Relaxed structures from a DFT study of CHCF2 adsorbed on Ir(111)

They can include metastable forms and reference structures, such as a clean host or a free molecule. Learned potentials proposed many of the starting structures, and made any amorphous part.

A slab (C2F2HIr96), relaxed in rev-vdW-DF2 with the first 64 atoms held:
101
Lattice="10.9144 0 0 -5.4572 9.4522 0 0 0 27.5" pbc="T T F"
Ir 1.364 0.788 6
Ir 4.093 0.788 6
Ir 6.822 0.788 6
Ir 9.55 0.788 6
Ir 0 3.151 6
Ir 2.729 3.151 6
Ir 5.457 3.151 6
Ir 8.186 3.151 6
Ir -1.364 5.514 6
Ir 1.364 5.514 6
Ir 4.093 5.514 6
Ir 6.822 5.514 6
Ir -2.729 7.877 6
Ir 0 7.877 6
Ir 2.729 7.877 6
Ir 5.457 7.877 6
Ir 0 0 8.228
Ir 2.729 0 8.228
Ir 5.457 0 8.228
Ir 8.186 0 8.228
Ir -1.364 2.363 8.228
Ir 1.364 2.363 8.228
Ir 4.093 2.363 8.228
Ir 6.822 2.363 8.228
Ir -2.729 4.726 8.228
Ir 0 4.726 8.228
Ir 2.729 4.726 8.228
Ir 5.457 4.726 8.228
Ir -4.093 7.089 8.228
Ir -1.364 7.089 8.228
Ir 1.364 7.089 8.228
Ir 4.093 7.089 8.228
Ir 0 1.575 10.456
Ir 2.729 1.575 10.456
Ir 5.457 1.575 10.456
Ir 8.186 1.575 10.456
Ir -1.364 3.938 10.456
Ir 1.364 3.938 10.456
Ir 4.093 3.938 10.456
Ir 6.822 3.938 10.456
Ir -2.729 6.301 10.456
Ir 0 6.301 10.456
Ir 2.729 6.301 10.456
Ir 5.457 6.301 10.456
Ir -4.093 8.665 10.456
Ir -1.364 8.665 10.456
Ir 1.364 8.665 10.456
Ir 4.093 8.665 10.456
Ir 1.364 0.788 12.684
Ir 4.093 0.788 12.684
Ir 6.822 0.788 12.684
Ir 9.55 0.788 12.684
Ir 0 3.151 12.684
Ir 2.729 3.151 12.684
Ir 5.457 3.151 12.684
Ir 8.186 3.151 12.684
Ir -1.364 5.514 12.684
Ir 1.364 5.514 12.684
Ir 4.093 5.514 12.684
Ir 6.822 5.514 12.684
Ir -2.729 7.877 12.684
Ir 0 7.877 12.684
Ir 2.729 7.877 12.684
Ir 5.457 7.877 12.684
Ir -1.359 2.357 14.907
Ir 1.369 2.355 14.895
Ir 4.095 2.357 14.903
Ir 6.825 2.363 14.892
Ir -2.727 4.734 14.906
Ir 0.002 4.723 14.897
Ir 2.739 4.724 14.897
Ir 5.471 4.734 14.912
Ir -4.09 7.089 14.911
Ir -1.373 7.082 14.897
Ir 1.366 7.08 14.911
Ir 4.107 7.088 14.898
Ir -5.45 9.439 14.902
Ir -2.729 9.436 14.906
Ir -0.005 9.439 14.9
Ir 2.738 9.441 14.904
Ir 0.012 1.579 17.077
Ir 2.746 1.578 17.08
Ir 5.47 1.556 17.079
Ir 8.196 1.556 17.08
Ir -1.344 3.92 17.086
Ir 1.379 3.933 17.078
Ir 4.097 3.922 17.084
Ir 6.837 3.878 17.066
Ir -0.003 6.289 17.082
Ir 2.757 6.284 17.079
Ir -1.334 8.659 17.073
Ir 1.376 8.651 17.082
Ir 4.087 8.66 17.074
Ir -2.709 6.265 17.187
Ir 5.466 6.27 17.188
Ir -4.087 8.711 17.171
C 6.84 6.509 18.739
C -4.07 7.949 19.114
H 6.837 5.762 19.549
F -2.974 8.323 19.864
F 5.758 8.325 19.877

A slab (C2F2HIr96), relaxed in rev-vdW-DF2 with the first 64 atoms held:
101
Lattice="10.9144 0 0 -5.4572 9.4522 0 0 0 27.5" pbc="T T F"
Ir 1.364 0.788 6
Ir 4.093 0.788 6
Ir 6.822 0.788 6
Ir 9.55 0.788 6
Ir 0 3.151 6
Ir 2.729 3.151 6
Ir 5.457 3.151 6
Ir 8.186 3.151 6
Ir -1.364 5.514 6
Ir 1.364 5.514 6
Ir 4.093 5.514 6
Ir 6.822 5.514 6
Ir -2.729 7.877 6
Ir 0 7.877 6
Ir 2.729 7.877 6
Ir 5.457 7.877 6
Ir 0 0 8.228
Ir 2.729 0 8.228
Ir 5.457 0 8.228
Ir 8.186 0 8.228
Ir -1.364 2.363 8.228
Ir 1.364 2.363 8.228
Ir 4.093 2.363 8.228
Ir 6.822 2.363 8.228
Ir -2.729 4.726 8.228
Ir 0 4.726 8.228
Ir 2.729 4.726 8.228
Ir 5.457 4.726 8.228
Ir -4.093 7.089 8.228
Ir -1.364 7.089 8.228
Ir 1.364 7.089 8.228
Ir 4.093 7.089 8.228
Ir 0 1.575 10.456
Ir 2.729 1.575 10.456
Ir 5.457 1.575 10.456
Ir 8.186 1.575 10.456
Ir -1.364 3.938 10.456
Ir 1.364 3.938 10.456
Ir 4.093 3.938 10.456
Ir 6.822 3.938 10.456
Ir -2.729 6.301 10.456
Ir 0 6.301 10.456
Ir 2.729 6.301 10.456
Ir 5.457 6.301 10.456
Ir -4.093 8.665 10.456
Ir -1.364 8.665 10.456
Ir 1.364 8.665 10.456
Ir 4.093 8.665 10.456
Ir 1.364 0.788 12.684
Ir 4.093 0.788 12.684
Ir 6.822 0.788 12.684
Ir 9.55 0.788 12.684
Ir 0 3.151 12.684
Ir 2.729 3.151 12.684
Ir 5.457 3.151 12.684
Ir 8.186 3.151 12.684
Ir -1.364 5.514 12.684
Ir 1.364 5.514 12.684
Ir 4.093 5.514 12.684
Ir 6.822 5.514 12.684
Ir -2.729 7.877 12.684
Ir 0 7.877 12.684
Ir 2.729 7.877 12.684
Ir 5.457 7.877 12.684
Ir 2.74 0 14.899
Ir 5.471 0.023 14.922
Ir 8.191 0.003 14.9
Ir -1.362 2.365 14.897
Ir 1.373 2.362 14.897
Ir 4.102 2.376 14.906
Ir 6.826 2.371 14.898
Ir 0.005 4.722 14.905
Ir 2.738 4.724 14.898
Ir 5.457 4.714 14.91
Ir 8.171 4.708 14.932
Ir -4.085 7.078 14.899
Ir -1.357 7.081 14.894
Ir 1.371 7.084 14.899
Ir 4.101 7.081 14.902
Ir -5.45 9.449 14.892
Ir 2.705 1.546 17.077
Ir 5.473 1.509 17.113
Ir 8.233 1.547 17.077
Ir 0.017 1.567 17.079
Ir -1.325 3.929 17.085
Ir 1.394 3.927 17.079
Ir -2.699 6.31 17.074
Ir 0.018 6.295 17.079
Ir 2.751 6.287 17.079
Ir 5.468 6.343 17.07
Ir 1.392 8.638 17.079
Ir -4.071 8.655 17.081
Ir -1.342 8.651 17.079
Ir 4.111 8.659 17.078
Ir 4.073 3.937 17.194
Ir 6.906 3.951 17.247
C 5.313 3.243 18.622
H 5.199 2.225 19.112
C 6.39 4.027 19.246
F 6.079 5.231 19.795
F 7.177 3.38 20.138

A slab (C2F2HIr96), relaxed in rev-vdW-DF2 with the first 64 atoms held:
101
Lattice="10.9144 0 0 -5.4572 9.4522 0 0 0 27.5" pbc="T T F"
Ir 1.364 0.788 6
Ir 4.093 0.788 6
Ir 6.822 0.788 6
Ir 9.55 0.788 6
Ir 0 3.151 6
Ir 2.729 3.151 6
Ir 5.457 3.151 6
Ir 8.186 3.151 6
Ir -1.364 5.514 6
Ir 1.364 5.514 6
Ir 4.093 5.514 6
Ir 6.822 5.514 6
Ir -2.729 7.877 6
Ir 0 7.877 6
Ir 2.729 7.877 6
Ir 5.457 7.877 6
Ir 0 0 8.228
Ir 2.729 0 8.228
Ir 5.457 0 8.228
Ir 8.186 0 8.228
Ir -1.364 2.363 8.228
Ir 1.364 2.363 8.228
Ir 4.093 2.363 8.228
Ir 6.822 2.363 8.228
Ir -2.729 4.726 8.228
Ir 0 4.726 8.228
Ir 2.729 4.726 8.228
Ir 5.457 4.726 8.228
Ir -4.093 7.089 8.228
Ir -1.364 7.089 8.228
Ir 1.364 7.089 8.228
Ir 4.093 7.089 8.228
Ir 0 1.575 10.456
Ir 2.729 1.575 10.456
Ir 5.457 1.575 10.456
Ir 8.186 1.575 10.456
Ir -1.364 3.938 10.456
Ir 1.364 3.938 10.456
Ir 4.093 3.938 10.456
Ir 6.822 3.938 10.456
Ir -2.729 6.301 10.456
Ir 0 6.301 10.456
Ir 2.729 6.301 10.456
Ir 5.457 6.301 10.456
Ir -4.093 8.665 10.456
Ir -1.364 8.665 10.456
Ir 1.364 8.665 10.456
Ir 4.093 8.665 10.456
Ir 1.364 0.788 12.684
Ir 4.093 0.788 12.684
Ir 6.822 0.788 12.684
Ir 9.55 0.788 12.684
Ir 0 3.151 12.684
Ir 2.729 3.151 12.684
Ir 5.457 3.151 12.684
Ir 8.186 3.151 12.684
Ir -1.364 5.514 12.684
Ir 1.364 5.514 12.684
Ir 4.093 5.514 12.684
Ir 6.822 5.514 12.684
Ir -2.729 7.877 12.684
Ir 0 7.877 12.684
Ir 2.729 7.877 12.684
Ir 5.457 7.877 12.684
Ir 0.008 0.004 14.891
Ir 1.361 2.344 14.911
Ir -1.356 2.353 14.905
Ir 4.087 2.355 14.896
Ir 6.832 2.361 14.891
Ir -2.725 4.729 14.908
Ir 0.005 4.718 14.894
Ir 2.729 4.721 14.899
Ir 5.464 4.732 14.895
Ir -4.084 7.101 14.904
Ir -1.361 7.086 14.894
Ir 1.37 7.085 14.893
Ir 4.104 7.101 14.917
Ir -2.74 9.436 14.911
Ir 0 9.448 14.904
Ir 2.744 9.448 14.909
Ir 2.776 1.588 17.065
Ir 5.47 1.571 17.077
Ir 8.163 1.591 17.073
Ir -1.349 3.935 17.082
Ir 1.374 3.932 17.081
Ir 4.108 3.931 17.079
Ir 6.828 3.931 17.077
Ir -2.706 6.285 17.081
Ir 0.014 6.291 17.078
Ir 2.733 6.28 17.079
Ir 5.471 6.264 17.076
Ir -1.327 8.65 17.08
Ir 1.375 8.65 17.075
Ir 4.073 8.63 17.122
Ir -0.005 1.618 17.195
Ir -4.035 8.626 17.243
C -0.02 0.187 18.619
H 4.488 9.278 19.13
C -4.262 9.094 19.247
F 2.069 0.509 19.822
F -4.439 8.075 20.123
